Relaxed structures: Fm-3m Cu(111) on Pm-3m PrHg(110)

15 cells of Cu(111) on 4 of PrHg(110), with [10-1] along [001]; the film is strained by +1.0% and −1.0% in the plane and +0.1% along its normal. The learned potential PET-MAD placed the film on the substrate, for up to three pairs of terminations. DFT then relaxed up to 6 Å on each side of the interface, with the rest of the substrate held and the rest of the film rigid, and the same atoms of each slab alone.

The interface (Cu90Hg20Pr20), relaxed in r2SCAN+rVV10:
130
Lattice="-7.6502 0 0 -3.8251 -10.8191 0 0 0 38.4" pbc="T T F"
Pr -7.654 -5.426 7.274
Pr -3.828 -5.426 7.274
Pr -7.654 -0.017 7.274
Pr -3.828 -0.017 7.274
Hg -9.566 -8.13 7.464
Hg -5.741 -8.13 7.464
Hg -5.741 -2.721 7.464
Hg -1.915 -2.721 7.464
Hg -9.555 -5.409 9.949
Hg -5.73 -5.409 9.949
Hg -5.73 0.001 9.949
Hg -1.905 0.001 9.949
Pr -7.648 -8.118 10.189
Pr -3.823 -8.118 10.189
Pr -7.648 -2.708 10.189
Pr -3.823 -2.708 10.189
Hg -9.563 -8.114 12.905
Hg -5.738 -8.114 12.905
Pr -7.65 -5.41 12.905
Pr -3.825 -5.41 12.905
Hg -5.738 -2.705 12.905
Hg -1.913 -2.705 12.905
Pr -3.825 0 12.905
Pr 0 0 12.905
Hg -9.549 -5.42 15.547
Hg -5.756 -5.422 15.549
Hg -5.734 -0.012 15.527
Hg -1.922 -0.012 15.525
Pr -7.656 -8.104 15.727
Pr -3.826 -8.136 15.651
Pr -7.653 -2.747 15.726
Pr -3.834 -2.695 15.676
Pr -3.828 -5.423 18.302
Pr -7.651 -0.086 18.316
Pr -7.66 -10.758 18.353
Hg -9.698 -8.172 18.412
Hg -5.616 -8.168 18.411
Hg -5.651 -2.695 18.438
Hg -2.005 -2.689 18.43
Pr -7.654 -5.442 18.457
Cu -3.844 -7.734 20.721
Cu -10.184 -9.897 20.819
Cu -5.156 -9.901 20.824
Cu -3.848 -3.412 20.76
Cu -2.553 -1.253 20.81
Cu -5.14 -1.247 20.8
Cu -8.919 -7.72 20.874
Cu -6.422 -7.725 20.873
Cu -5.162 -5.584 20.891
Cu -2.526 -5.577 20.9
Cu -6.41 -3.46 20.86
Cu -1.282 -3.46 20.862
Cu -7.675 -1.298 20.924
Cu -7.668 -9.866 21.007
Cu -7.67 -5.593 21.151
Cu -3.847 -9.226 22.878
Cu -5.107 -7.068 22.918
Cu -2.591 -7.07 22.918
Cu -3.848 -4.88 22.916
Cu -5.115 -2.728 22.913
Cu -2.582 -2.732 22.914
Cu -6.396 -0.571 22.918
Cu -3.85 -0.59 22.919
Cu -1.302 -0.573 22.924
Cu -8.966 -9.222 22.98
Cu -6.378 -9.223 22.98
Cu -7.674 -7.107 23.01
Cu -8.971 -4.883 23.029
Cu -6.371 -4.881 23.025
Cu -7.674 -2.757 22.951
Cu -8.96 -10.723 24.991
Cu -6.404 -10.722 24.992
Cu -3.857 -10.714 24.983
Cu -10.247 -8.553 24.994
Cu -7.679 -8.564 25.032
Cu -5.115 -8.551 24.996
Cu -8.965 -6.394 25.011
Cu -6.397 -6.391 25.011
Cu -3.856 -6.38 24.987
Cu -7.679 -4.221 25.037
Cu -5.116 -4.213 25.013
Cu -2.595 -4.215 25.012
Cu -6.406 -2.058 24.986
Cu -3.855 -2.056 24.991
Cu -1.304 -2.059 24.987
Cu -10.227 -10.034 27.057
Cu -7.677 -10.034 27.057
Cu -5.127 -10.034 27.057
Cu -8.952 -7.87 27.057
Cu -6.402 -7.87 27.057
Cu -3.852 -7.87 27.057
Cu -7.677 -5.707 27.057
Cu -5.127 -5.707 27.057
Cu -2.577 -5.707 27.057
Cu -6.402 -3.543 27.057
Cu -3.852 -3.543 27.057
Cu -1.302 -3.543 27.057
Cu -7.677 -1.379 27.057
Cu -5.127 -1.379 27.057
Cu -2.577 -1.379 27.057
Cu -8.956 -9.331 29.089
Cu -6.406 -9.331 29.089
Cu -3.856 -9.331 29.089
Cu -7.681 -7.168 29.089
Cu -5.131 -7.168 29.089
Cu -2.581 -7.168 29.089
Cu -8.956 -5.004 29.089
Cu -6.406 -5.004 29.089
Cu -3.856 -5.004 29.089
Cu -7.681 -2.84 29.089
Cu -5.131 -2.84 29.089
Cu -2.581 -2.84 29.089
Cu -6.406 -0.676 29.089
Cu -3.856 -0.676 29.089
Cu -1.306 -0.676 29.089
Cu -8.955 -10.787 31.116
Cu -6.405 -10.787 31.116
Cu -3.855 -10.787 31.116
Cu -10.23 -8.623 31.116
Cu -7.68 -8.623 31.116
Cu -5.13 -8.623 31.116
Cu -8.955 -6.459 31.116
Cu -6.405 -6.459 31.116
Cu -3.855 -6.459 31.116
Cu -7.68 -4.295 31.116
Cu -5.13 -4.295 31.116
Cu -2.58 -4.295 31.116
Cu -6.405 -2.132 31.116
Cu -3.855 -2.132 31.116
Cu -1.305 -2.132 31.116

The strained slab of Fm-3m Cu(111) alone (Cu90), relaxed in r2SCAN+rVV10:
90
Lattice="-7.6502 0 0 -3.8251 -10.8191 0 0 0 24" pbc="T T F"
Cu -10.212 -9.917 6.889
Cu -7.662 -9.917 6.889
Cu -5.112 -9.917 6.889
Cu -8.937 -7.754 6.889
Cu -6.387 -7.754 6.889
Cu -3.837 -7.753 6.888
Cu -7.662 -5.589 6.89
Cu -5.112 -5.589 6.889
Cu -2.562 -5.59 6.889
Cu -6.386 -3.426 6.889
Cu -3.837 -3.426 6.888
Cu -1.287 -3.426 6.889
Cu -7.662 -1.262 6.889
Cu -5.112 -1.262 6.889
Cu -2.562 -1.262 6.889
Cu -8.943 -9.219 8.921
Cu -6.393 -9.219 8.921
Cu -3.843 -9.219 8.921
Cu -7.668 -7.055 8.92
Cu -5.118 -7.055 8.92
Cu -2.568 -7.055 8.92
Cu -8.943 -4.891 8.921
Cu -6.392 -4.891 8.922
Cu -3.843 -4.891 8.921
Cu -7.668 -2.728 8.92
Cu -5.117 -2.727 8.921
Cu -2.567 -2.727 8.921
Cu -6.393 -0.564 8.92
Cu -3.843 -0.563 8.921
Cu -1.292 -0.564 8.92
Cu -8.952 -10.695 10.972
Cu -6.401 -10.695 10.972
Cu -3.851 -10.695 10.971
Cu -10.227 -8.531 10.972
Cu -7.676 -8.532 10.972
Cu -5.126 -8.531 10.972
Cu -8.951 -6.368 10.971
Cu -6.401 -6.368 10.972
Cu -3.851 -6.367 10.971
Cu -7.676 -4.204 10.972
Cu -5.126 -4.204 10.972
Cu -2.576 -4.204 10.972
Cu -6.402 -2.04 10.971
Cu -3.851 -2.04 10.972
Cu -1.301 -2.04 10.971
Cu -10.227 -10.005 13.017
Cu -7.677 -10.005 13.017
Cu -5.127 -10.005 13.017
Cu -8.952 -7.841 13.017
Cu -6.401 -7.841 13.017
Cu -3.851 -7.841 13.017
Cu -7.677 -5.677 13.017
Cu -5.127 -5.677 13.017
Cu -2.576 -5.677 13.017
Cu -6.401 -3.513 13.017
Cu -3.851 -3.513 13.017
Cu -1.301 -3.513 13.017
Cu -7.677 -1.349 13.017
Cu -5.126 -1.349 13.017
Cu -2.576 -1.349 13.017
Cu -8.956 -9.302 15.049
Cu -6.405 -9.302 15.049
Cu -3.855 -9.302 15.049
Cu -7.681 -7.138 15.049
Cu -5.13 -7.138 15.049
Cu -2.58 -7.138 15.049
Cu -8.955 -4.974 15.049
Cu -6.405 -4.974 15.049
Cu -3.855 -4.974 15.049
Cu -7.681 -2.81 15.049
Cu -5.13 -2.81 15.049
Cu -2.58 -2.81 15.049
Cu -6.405 -0.646 15.049
Cu -3.855 -0.646 15.049
Cu -1.305 -0.646 15.049
Cu -8.954 -10.757 17.077
Cu -6.404 -10.757 17.077
Cu -3.854 -10.757 17.077
Cu -10.229 -8.593 17.077
Cu -7.679 -8.593 17.077
Cu -5.129 -8.593 17.077
Cu -8.954 -6.429 17.077
Cu -6.404 -6.429 17.077
Cu -3.854 -6.429 17.077
Cu -7.679 -4.266 17.077
Cu -5.129 -4.266 17.077
Cu -2.579 -4.266 17.077
Cu -6.404 -2.102 17.077
Cu -3.854 -2.102 17.077
Cu -1.304 -2.102 17.077
